Relaxed structures: amorphous Ge27As22Se51

A learned potential made each cell by melting and quenching, and DFT then relaxed it at 0 K.

A cell of the glass, with its volume free (22 As, 27 Ge and 51 Se atoms), relaxed in r2SCAN+rVV10:
100
Lattice="14.076 0 0 0 14.076 0 0 0 14.076" pbc="T T T"
Se 1.078 1.327 0.157
Ge 8.95 13.322 0.335
Se 6.509 13.455 0.326
Ge 10.014 1.564 0.373
Ge 6.208 5.652 0.395
Ge 3.327 0.123 0.512
Se 8.01 2.747 0.942
Ge 2.216 3.347 0.958
Se 13.142 6.573 0.963
Se 4.48 2.429 1.056
Ge 8.698 5.16 1.138
Se 1.453 10.977 1.482
Se 11.877 2.526 1.579
Ge 13.728 12.572 1.845
Ge 1.41 6.292 1.928
Se 4.616 6.063 2.122
Se 8.86 11.737 2.109
Ge 0.387 0.875 2.622
Se 10.139 8.194 2.684
Se 1.316 3.93 2.997
Ge 12.156 6.953 3.013
Se 2.76 0.08 3.261
Se 12.53 11.184 3.377
Ge 2.557 11.782 3.422
Se 8.133 5.002 3.646
Se 4.692 10.774 3.725
Ge 10.461 12.274 3.805
As 10.718 0.608 3.968
As 8.376 1.474 4.058
Se 11.71 4.84 4.054
Ge 5.957 6.08 4.053
Se 6.905 8.285 4.401
Ge 9.002 7.159 4.452
Se 4.852 2.663 4.83
Se 13.371 7.981 4.77
Se 3.185 7.662 4.924
As 7.022 13.723 4.964
Se 1.589 11.12 5.506
Ge 3.631 9.881 5.687
As 9.559 10.986 5.741
Ge 12.198 6.242 5.931
As 9.213 2.765 6.011
As 5.367 4.662 6.023
As 12.842 2.227 6.079
Se 1.427 4.502 6.233
Se 0.229 0.355 6.334
As 10.81 0.887 6.443
As 5.773 1.115 6.555
Ge 3.286 5.937 6.58
Se 9.991 7.035 6.604
Se 8.212 12.714 6.823
Se 11.593 11.238 7.069
Se 6.453 6.918 7.467
As 13.932 5.656 7.635
Se 7.52 2.264 7.66
As 6.934 9.265 7.705
As 4.739 10.434 7.845
Ge 13.038 3.438 8.235
Se 2.978 13.613 8.37
Se 1.137 9.255 8.523
Ge 0.689 0.206 8.67
As 3.804 6.425 8.965
Se 10.836 3.956 9.119
As 10.655 12.129 9.111
Ge 3.387 8.862 9.182
Se 11.5 0.299 9.547
As 7.717 6.336 9.516
Se 0.576 2.406 9.644
Se 12.219 7.588 9.651
Se 1.78 5.74 10.121
Ge 0.451 7.731 10.225
As 7.063 8.707 10.167
Se 9.366 9.386 10.277
As 12.593 11.182 10.36
Se 6.143 4.77 10.49
Se 5.826 12.224 10.629
Ge 3.603 13.052 10.561
As 13.476 13.496 10.629
Ge 11.577 5.559 10.735
Se 7.738 1.352 11.227
Ge 2.998 9.466 11.657
Se 2.09 11.714 11.774
Se 3.91 0.987 11.856
Se 13.343 4.855 12.119
Se 9.598 6.064 12.063
Ge 6.09 14.067 12.155
Se 10.772 2.362 12.349
As 7.426 3.48 12.323
Se 9.236 12.204 12.332
Se 0.888 8.557 12.384
Ge 9.623 8.442 12.455
Ge 11.471 11.4 12.569
As 6.012 7.572 12.832
As 5.073 3.875 13.056
Se 4.312 9.082 13.64
Se 11.514 9.242 13.606
As 11.572 4.17 13.802
Se 2.156 5.289 13.762
Se 7.795 8.836 13.893
Se 12.481 13.09 13.913

A cell of the glass, with its volume free (22 As, 27 Ge and 51 Se atoms), relaxed in r2SCAN+rVV10:
100
Lattice="14.1522 0 0 0 14.1522 0 0 0 14.1522" pbc="T T T"
Se 0.707 1.274 0.389
Se 12.579 4.377 0.559
As 8.454 0.092 0.72
Se 12.57 9.432 0.799
As 1.752 8.268 1.187
Se 8.902 3.471 1.292
Se 5.64 5.465 1.298
Ge 8.016 5.693 1.523
Ge 8.711 11.931 1.475
Ge 4.718 0.913 1.551
Ge 13.297 2.443 1.73
Ge 12.228 13.139 1.816
Se 3.534 13.05 1.908
Se 1.847 6.082 2.227
Ge 1.488 0.067 2.291
Se 3.645 2.808 2.447
Se 7.018 0.873 2.53
Se 11.462 1.112 2.476
Se 6.921 11.154 2.891
Se 10.65 11.7 2.854
Se 0.066 12.405 2.889
Ge 12.139 6.948 2.965
Se 9.949 8.243 3.299
Se 0.228 3.183 3.747
As 5.42 5.467 3.748
As 8.589 6.349 3.878
As 2.097 1.736 4.014
As 3.237 6.767 4.073
Se 6.534 7.558 4.198
Ge 6.881 13.182 4.205
Se 11.653 5.194 4.626
Se 13.597 8.493 4.614
Ge 2.517 9.836 5.125
As 4.916 0.075 5.267
Se 9.181 1.56 5.544
Se 4.942 10.206 5.678
As 8.888 13.351 5.656
Se 2.312 5.318 5.805
As 11.549 9.13 5.86
As 1.656 12.121 6.09
Ge 0.528 6.92 6.249
Se 4.548 3.559 6.299
Ge 11.296 6.69 6.443
Ge 4.054 12.257 6.452
Se 11.997 13.239 6.503
Ge 11.417 1.532 6.661
As 6.09 1.079 7.193
Se 9.193 5.966 7.238
As 2.26 1.11 7.442
Se 1.693 8.78 7.359
Se 9.152 10.208 7.383
As 7.387 13.121 7.657
Se 13.118 6.169 7.897
Se 5.304 6.993 7.852
Ge 11.103 11.624 7.949
Se 12.681 9.851 7.957
Se 1.486 3.184 8.342
Ge 5.063 4.605 8.28
As 1.728 11.854 8.571
As 0.556 13.986 8.695
As 4.241 0.77 8.882
Ge 3.328 7.813 8.865
As 4.199 12.49 8.889
Se 10.256 1.902 9.03
Se 7.147 3.707 9.04
Ge 8.994 6.976 9.391
Ge 8.918 13.983 9.384
As 9.398 9.409 9.65
Se 1.991 6.232 9.958
Se 10.579 12.449 10.162
Se 7.218 10.198 10.294
Ge 3.829 4.79 10.44
Se 3.806 9.563 10.404
Ge 1.088 2.592 10.608
Ge 7.468 5.416 10.676
Se 10.933 6.319 10.71
As 11.971 1.423 10.839
Se 7.201 0.503 10.94
Se 1.221 0.27 10.984
Se 13.055 3.532 11.006
Se 12.816 10.084 11.333
As 14.128 8.128 11.641
Se 5.441 5.964 11.768
Se 2.712 3.495 12.09
Ge 2.147 9.207 12.107
Ge 9.365 5.543 12.322
Se 10.434 1.584 12.697
Ge 7.315 10.229 12.669
Ge 6.738 13.749 13.109
Se 5.52 11.698 13.208
Se 1.696 11.243 13.321
Se 5.104 1.308 13.425
Ge 13.478 10.993 13.398
Se 9.375 11.063 13.469
Se 3.363 7.848 13.619
Se 12.322 13.041 13.596
Ge 10.459 3.764 13.689
Se 6.82 8.215 13.836
As 9.043 7.301 14.07
As 13.8 7.585 14.107

A cell of the glass, with its volume free (22 As, 27 Ge and 51 Se atoms), relaxed in r2SCAN+rVV10:
100
Lattice="14.2175 0 0 0 14.2175 0 0 0 14.2175" pbc="T T T"
Se 2.084 11.803 0.112
Se 9.519 5.574 0.417
Ge 7.531 0.371 0.606
Ge 13.993 11.673 0.791
Se 1.897 2.179 0.976
Se 3.909 8.384 1.531
Se 12.999 13.708 1.474
Se 12.034 2.879 1.602
Se 13.086 6.783 1.62
As 11.172 9.996 1.626
Ge 10.896 12.518 1.621
Se 5.081 4.578 1.737
Se 5.487 11.914 1.724
Ge 3.273 10.648 1.824
Ge 10.17 4.158 2.224
Se 13.441 10.132 2.447
Ge 3.597 2.891 2.502
Se 8.352 2.703 2.941
Ge 13.373 4.606 2.856
Se 4.779 0.886 2.95
As 6.901 10.295 3.022
Se 9.68 13.394 3.444
Ge 6.753 4.365 3.491
Se 7.632 6.484 3.717
As 3.513 7.429 3.69
Se 10.325 9.503 3.812
Se 2.16 10.972 3.88
As 11.188 5.153 4.174
As 1.471 8.67 4.248
Se 2.438 3.876 4.323
Ge 8.823 11.317 4.295
Se 0.293 1.118 4.978
As 5.447 10.696 5.005
Ge 5.567 1.381 5.146
As 11.013 2.998 5.34
Se 4.971 8.348 5.362
Se 5.721 3.695 5.552
Ge 9.258 6.292 5.622
Se 7.449 0.066 5.721
Ge 2.209 2.146 5.915
Se 12.053 12.848 6.01
As 8.921 3.862 6.44
Se 3.83 0.54 6.525
As 2.082 8.795 6.634
Ge 14.055 13.788 6.687
Se 2.358 6.402 6.858
Se 13.863 9.077 6.928
As 8.729 11.644 6.954
Se 12.517 3.752 7.134
As 6.783 10.154 7.074
As 1.493 12.142 7.503
Se 10.332 9.944 7.654
Se 1.676 3.458 7.83
Se 6.875 6.112 8.02
Ge 11.891 11.69 8.114
As 7.571 0.643 8.172
Ge 10.489 4.329 8.21
As 10.08 0.88 8.289
Se 5.57 11.721 8.497
As 14.109 10.633 8.725
Se 13.992 0.998 8.801
Ge 3.043 6.43 9.18
Se 10.693 6.518 9.19
As 7.623 12.704 9.261
As 6.398 4.154 9.399
Ge 1.585 13.672 9.437
Se 4.022 8.587 9.542
Ge 8.411 6.764 9.747
Ge 2.871 2.822 9.811
As 10.676 13.078 9.81
Se 3.769 0.518 9.9
Se 10.025 2.661 9.935
Se 0.755 6.294 9.899
Se 7.941 9.036 10.307
As 4.257 4.722 10.507
Ge 12.774 14.032 10.687
Ge 5.803 8.434 11.154
Se 0.511 12.729 11.322
As 7.684 5.091 11.417
Se 1.169 2.672 11.51
As 12.803 9.233 11.833
Ge 9.888 0.592 12.075
Ge 0.579 6.242 12.266
Se 12.271 1.143 12.5
Se 12.89 4.851 12.533
Se 6.113 6.51 12.537
Se 6.304 13.634 12.507
Ge 3.889 0.273 12.621
Se 4.7 10.058 12.554
Se 10.878 8.105 12.739
Se 4.852 2.556 12.847
Se 0.484 8.487 13.067
Se 12.548 11.33 13.086
Ge 2.643 3.348 13.26
Se 2.502 5.693 13.595
Ge 6.277 11.492 13.573
Se 8.513 10.778 13.668
Se 8.966 2.034 13.793
As 9.389 13.057 13.949
Ge 11.709 6.281 14.046

A cell of the glass, with its volume free (22 As, 27 Ge and 51 Se atoms), relaxed in r2SCAN+rVV10:
100
Lattice="14.1541 0 0 0 14.1541 0 0 0 14.1541" pbc="T T T"
As 3.595 12.519 0.046
As 13.855 11.732 0.346
As 6.789 12.827 0.405
Se 3.077 4.476 0.522
As 9.379 4.969 0.51
As 2.212 9.414 0.626
Ge 2.862 0.639 0.762
Se 9.037 13.429 0.78
Se 14.097 6.148 0.854
Se 5.87 9.363 0.983
Se 0.471 0.675 1.123
Ge 5.208 3.541 1.125
Ge 4.031 6.448 1.479
Ge 12.121 9.107 1.945
Se 8.121 2.221 1.986
As 4.862 1.285 2.089
As 6.246 5.557 2.163
Se 11.934 3.284 2.289
Se 10.45 7.555 2.258
Se 10.98 11.182 2.289
Ge 8.828 9.528 2.663
Ge 0.601 6.999 2.953
Se 14.068 9.252 3.244
Ge 9.964 2.644 3.499
Se 2.885 6.954 3.535
Se 1.443 3.062 3.813
Ge 13.328 3.779 4.162
Se 10.517 0.459 4.385
Ge 4.875 1.888 4.492
Se 3.027 10.734 4.53
Se 0.234 14.007 4.522
Se 13.365 6.096 4.64
Se 6.28 8.144 4.562
Se 7.054 1.102 4.927
Se 5.015 4.232 4.932
Se 9.243 4.286 4.991
As 8.614 8.597 5.06
Se 6.755 11.865 5.302
Ge 5.158 10.126 5.404
Se 12.721 10.981 5.687
As 1.301 1.659 5.768
Se 3.525 0.675 5.954
Se 12.622 3.265 6.364
Ge 11.274 1.298 6.457
Ge 7.64 3.057 6.451
Ge 13.843 12.86 6.48
As 7.895 10.199 6.827
Ge 2.406 10.399 6.816
Ge 8.186 13.555 7.017
Se 1.016 8.489 7.11
Se 2.141 5.076 7.177
Ge 4.485 4.592 7.251
Se 6.289 6.16 7.579
Ge 13.214 9.693 7.618
Se 9.658 11.538 7.56
Se 4.51 9.829 7.701
Se 9.403 1.656 7.859
Se 1.545 12.349 7.901
Se 12.392 13.993 7.959
Se 11.44 8.234 8.1
Se 6.308 13.725 8.756
Se 4.388 3.13 9.136
Ge 2.14 4.014 9.317
Se 0.607 2.205 9.417
Se 12.098 4.915 9.58
Ge 3.716 7.091 9.723
Se 13.212 10.849 9.705
Ge 7.017 5.883 9.842
Se 9.015 7.214 9.786
As 11.639 9.115 10.374
Se 8.244 3.859 10.47
Se 2.609 9.074 10.703
As 9.318 10.194 10.669
Ge 7.142 12.752 10.668
Ge 12.993 3.092 10.8
Ge 10.08 5.339 10.798
Ge 0.628 7.642 10.854
Se 9.498 12.619 10.958
Se 11.289 1.432 11.07
Se 2.145 5.529 11.166
Se 5.854 10.819 11.321
Se 5.584 6.884 11.37
As 4.065 13.712 12.062
Se 6.453 0.101 12.547
As 12.212 12.465 12.749
Se 3.247 1.718 12.785
As 0.066 1.014 12.937
Se 13.935 3.426 12.941
Se 10.88 5.801 12.966
As 9.218 9.584 13.132
As 1.767 11.224 13.097
As 6.452 3.605 13.171
As 11.808 0.691 13.332
Ge 7.006 10.598 13.416
Ge 0.699 7.901 13.508
As 8.732 2.726 13.828
Se 12.89 9.494 13.768
As 4.156 8.228 13.851
As 7.159 5.885 13.993
Ge 10.299 11.594 14.066

A cell of the glass, with its volume free (22 As, 27 Ge and 51 Se atoms), relaxed in r2SCAN+rVV10:
100
Lattice="14.0785 0 0 0 14.0785 0 0 0 14.0785" pbc="T T T"
Ge 6.164 1.972 0.21
Ge 12.137 11.825 0.152
Se 7.575 0.045 0.443
Se 10.234 2.838 0.649
Se 4.351 8.724 0.627
Ge 5.189 10.894 0.934
Se 6.234 5.455 1.037
Ge 0.851 3.263 1.125
As 3.094 4.21 1.111
Se 9.098 8.075 1.268
Se 10.112 11.66 1.537
As 10.46 6.144 1.852
Se 3.674 12.438 1.923
As 13.883 12.097 2.042
As 13.235 9.66 2.148
As 6.001 3.408 2.299
Se 13.239 4.384 2.336
Se 1.018 1.247 2.392
Se 7.066 10.623 2.409
Ge 7.458 6.901 2.536
As 4.17 8.084 2.888
Se 1.014 8.352 2.877
Se 11.439 0.824 3.1
As 8.286 3.02 3.388
Se 2.976 4.93 3.424
Ge 13.245 2.313 3.516
As 8.972 5.391 3.772
As 6.35 8.798 3.757
As 2.652 9.841 3.84
Ge 10.871 11.675 3.789
As 12.785 13.124 4.045
Se 4.444 1.314 4.339
Se 12.161 9.703 4.321
Ge 10.443 7.759 4.703
As 2.694 2.969 4.827
Se 12.438 6.339 5.121
Se 5.22 12.169 5.424
Se 5.692 5.722 5.631
Se 9.399 11.633 5.673
Se 13.526 2.813 5.78
Se 7.661 3.099 5.765
Ge 11.283 3.991 5.834
Ge 3.026 8.801 6.093
Se 1.47 7.025 6.347
Se 1.654 13.695 6.291
As 4.115 0.039 6.375
Ge 3.923 4.354 6.545
As 8.227 0.982 6.777
Ge 5.048 7.634 6.868
Se 10.653 1.29 7.139
As 6.934 9.15 7.098
Se 10.163 8.18 7.237
Se 13.147 10.655 7.235
Ge 10.724 10.532 7.374
Ge 12.583 7.254 7.502
Ge 5.328 10.988 7.519
Se 3.013 10.402 7.923
Se 4.934 2.784 8.088
Se 11.952 4.781 8.143
As 2.507 5.666 8.088
Ge 1.272 0.275 8.523
Se 0.954 2.655 8.731
Se 4.291 6.931 9.005
Se 7.991 4.282 9.072
Ge 8.112 1.893 9.158
Se 6.207 12.233 9.336
Se 7.242 8.521 9.393
Se 9.986 11.537 9.372
As 10.34 0.973 9.528
Ge 3.138 2.534 9.643
Ge 13.946 10.917 9.558
Se 13.389 13.379 9.592
Ge 10.181 4.649 9.815
Se 3.161 0.148 10.012
Ge 7.865 10.634 10.209
Se 0.218 6.187 10.553
As 11.443 2.764 10.797
Se 12.313 9.635 10.756
Ge 2.216 11.019 10.876
Se 10.161 6.712 10.957
As 6.728 1.128 11.123
Se 3.553 4.174 11.303
Ge 0.26 0.51 11.781
Ge 13.833 8.186 11.844
Ge 1.471 4.955 12.171
Se 1.88 9.071 12.309
As 8.541 13.911 12.337
Se 6.93 3.184 12.375
Se 8.116 10.433 12.441
As 11.595 5.581 12.563
Ge 10.352 1.568 12.708
Se 5.238 11.754 12.775
Se 1.274 12.526 12.923
Se 0.024 3.245 12.965
Se 12.339 0.275 13.396
Se 3.846 1.41 13.599
Se 12.535 7.458 13.747
Ge 3.512 13.137 13.733
As 9.564 5.005 13.957
Se 2.286 6.201 14.035

A cell of the glass, with its volume free (22 As, 27 Ge and 51 Se atoms), relaxed in r2SCAN+rVV10:
100
Lattice="14.1815 0 0 0 14.1815 0 0 0 14.1815" pbc="T T T"
Se 12.438 14.056 0.062
Se 1.071 4.881 0.294
Se 8.639 3.56 0.442
Ge 10.291 0.808 0.645
Se 1.14 1.308 0.65
As 9.672 7.016 0.561
Se 11.845 10.477 0.68
As 4.126 9.025 1.126
Ge 3.337 1.609 1.41
Ge 1.853 7.058 1.407
Se 4.192 13.547 1.679
As 12.799 5.289 2.013
Se 12.001 2.82 2.184
Se 6.898 1.405 2.353
Se 7.859 10.406 2.415
Se 13.811 7.841 2.472
Ge 14.111 1.832 2.624
Se 6.643 6.559 2.747
Ge 6.1 8.861 2.653
Se 2.673 10.225 2.689
Se 9.689 13.377 3.032
As 3.552 3.001 3.414
As 13.831 13.716 3.47
As 5.738 13.804 3.493
As 8.93 1.487 3.622
Ge 11.15 5.993 3.79
Se 1.248 3.325 3.993
Se 10.175 8.106 4.151
Se 12.849 10.509 4.35
Ge 11.607 13.695 4.437
Se 9.394 4.564 4.457
Ge 8.224 6.679 4.599
Ge 0.343 7.289 4.649
Ge 3.143 9.118 4.73
Ge 4.063 0.957 4.753
Se 2.667 6.778 4.825
Se 2.541 13.334 4.946
Se 5.5 9.601 4.994
Se 13.059 5.581 5.56
As 0.516 0.251 5.664
Se 7.721 1.202 5.684
Se 11.481 1.497 5.792
Ge 14.127 9.3 5.945
As 11.766 11.831 6.048
Se 2.049 10.243 6.493
Se 3.479 4.193 6.771
Se 7.325 6.267 6.844
Ge 7.698 11.984 6.771
Ge 4.119 1.888 7.037
Ge 6.404 8.427 7.144
Ge 9.595 1.151 7.16
Se 13.68 12.752 7.156
Se 5.513 12.763 7.628
Se 8.208 9.773 7.813
Ge 12.829 6.608 7.88
Se 12.907 8.985 7.941
Se 2.496 0.691 8.349
Se 6.009 2.27 8.395
Se 9.261 3.076 8.461
Se 9.07 13.421 8.637
Se 13.4 3.253 8.66
Se 4.67 7.981 8.73
Ge 4.766 4.301 8.788
As 0.488 5.294 8.941
Se 10.783 6.201 8.95
As 6.124 6.237 9.449
Ge 11.247 3.905 9.476
As 11.142 12.372 9.517
Ge 5.059 12.38 9.94
Se 3.024 11.168 10.199
Se 12.198 0.165 10.352
As 2.966 3.849 10.425
As 0.217 13.275 10.359
Ge 3.114 1.358 10.559
Se 13.936 6.192 11.023
As 6.524 10.777 11.096
Se 5.031 0.163 11.32
Se 7.133 3.472 11.329
Se 10.451 9.348 11.441
Se 1.083 0.876 11.731
As 4.339 9.667 11.664
As 9.975 11.734 11.651
Se 11.134 3.67 11.834
As 3.898 5.599 11.881
Se 13.998 11.44 11.903
Ge 9.046 2.617 12.428
Se 9.044 0.275 12.618
Ge 1.593 6.206 12.583
As 8.313 6.773 12.624
Ge 12.016 12.058 13.064
Ge 7.03 4.807 13.329
As 6.478 12 13.293
Se 6.598 8.262 13.477
Se 1.412 8.385 13.474
Se 4.682 2.413 13.782
Ge 10.132 9.254 13.799
As 4.207 11.031 13.756
As 4.66 4.777 14.143
Se 11.816 6.097 14.146
Ge 7.887 10.209 14.18
